Relaxed crystal structures

CeCl2F2 (I4/mmm), relaxed in r2SCAN+rVV10:
{"group": "I4/mmm", "cell": {"a": 4.508, "c": 13.461}, "sites": [["Ce", "2a", 0, 0, 0], ["Cl", "4e", 0, 0, 0.1859], ["F", "4c", 0, 0.5, 0]]}

CeCl2F6 (Immm), relaxed in r2SCAN+rVV10:
{"group": "Immm", "cell": {"a": 6.308, "b": 12.114, "c": 3.81}, "sites": [["Ce", "2a", 0, 0, 0], ["F", "4f", 0.195, 0, 0.5], ["F", "8n", 0.2034, 0.1564, 0], ["Cl", "4h", 0.5, 0.154, 0]]}

CeCl2F6 (I-42m), relaxed in r2SCAN+rVV10:
{"group": "I-42m", "cell": {"a": 4.445, "c": 13.973}, "sites": [["Ce", "2a", 0, 0, 0], ["Cl", "4e", 0, 0, 0.3558], ["F", "4c", 0, 0.5, 0], ["F", "8i", 0.2018, 0.2018, 0.1427]]}

CeCl2F6 (C2), relaxed in r2SCAN+rVV10:
{"group": "I2", "cell": {"a": 4.496, "b": 4.515, "c": 14.283, "beta": 80.14}, "sites": [["Ce", "2a", 0, 0, 0], ["F", "2a", 0, 0.4891, 0], ["F", "2b", 0.5, 0.0405, 0], ["F", "4c", 0.0616, 0.8634, 0.1362], ["F", "4c", 0.6725, 0.2635, 0.162], ["Cl", "4c", 0.4122, 0.5255, 0.1536]]}

CeCl2F6 (C2/m), relaxed in r2SCAN+rVV10:
{"group": "I2/m", "cell": {"a": 6.369, "b": 3.808, "c": 12.284, "beta": 90.54}, "sites": [["Ce", "2a", 0, 0, 0], ["F", "4i", 0.1919, 0.5, 0.986], ["F", "4i", 0.1863, 0, 0.1476], ["F", "4i", 0.7832, 0, 0.1643], ["Cl", "4i", 0.5088, 0, 0.1549]]}

CeCl2F6 (C2), relaxed in r2SCAN+rVV10:
{"group": "C2", "cell": {"a": 12.595, "b": 3.792, "c": 7.033, "beta": 104.06}, "sites": [["Ce", "2a", 0, 0, 0], ["F", "4c", 0.0882, 0.5011, 0.9523], ["F", "4c", 0.1176, 0.0493, 0.2648], ["F", "4c", 0.412, 0.4846, 0.3147], ["Cl", "4c", 0.2877, 0.306, 0.3006]]}

CeCl2F6 (Imm2), relaxed in r2SCAN+rVV10:
{"group": "Imm2", "cell": {"a": 3.808, "b": 12.137, "c": 6.329}, "sites": [["Ce", "2a", 0, 0, 0], ["F", "2b", 0.5, 0, 0.1932], ["F", "2b", 0.5, 0, 0.8036], ["F", "4d", 0, 0.1543, 0.1845], ["F", "4d", 0, 0.159, 0.7789], ["Cl", "4d", 0, 0.1544, 0.4958]]}

CeCl2F6 (P-1), relaxed in r2SCAN+rVV10:
{"group": "P-1", "cell": {"a": 4.52, "b": 4.517, "c": 7.218, "alpha": 73.46, "beta": 94.95, "gamma": 92.42}, "sites": [["Ce", "1a", 0, 0, 0], ["F", "1d", 0.5, 0, 0], ["F", "1c", 0, 0.5, 0], ["F", "2i", 0.1806, 1.0244, 0.2802], ["F", "2i", 0.8032, 0.6202, 0.3121], ["Cl", "2i", 0.527, 0.353, 0.303]]}

CeCl2F6 (Cm), relaxed in r2SCAN+rVV10:
{"group": "Cm", "cell": {"a": 4.515, "b": 14.084, "c": 4.516, "beta": 91.11}, "sites": [["Ce", "2a", 0, 0, 0], ["Cl", "4b", 0.0096, 0.3482, 0.5141], ["F", "2a", 0.0245, 0, 0.4904], ["F", "2a", 0.4896, 0, 0.028], ["F", "4b", 0.2484, 0.1596, 0.2423], ["F", "4b", 0.3534, 0.3647, 0.8609]]}

CeCl2F6 (Cm), relaxed in r2SCAN:
{"group": "Cm", "cell": {"a": 4.543, "b": 14.87, "c": 4.544, "beta": 90.7}, "sites": [["Ce", "2a", 0, 0, 0], ["Cl", "4b", 0.0146, 0.3507, 0.5171], ["F", "2a", 0.0274, 0, 0.4885], ["F", "2a", 0.4881, 0, 0.0291], ["F", "4b", 0.2556, 0.1575, 0.2529], ["F", "4b", 0.3651, 0.3718, 0.8682]]}
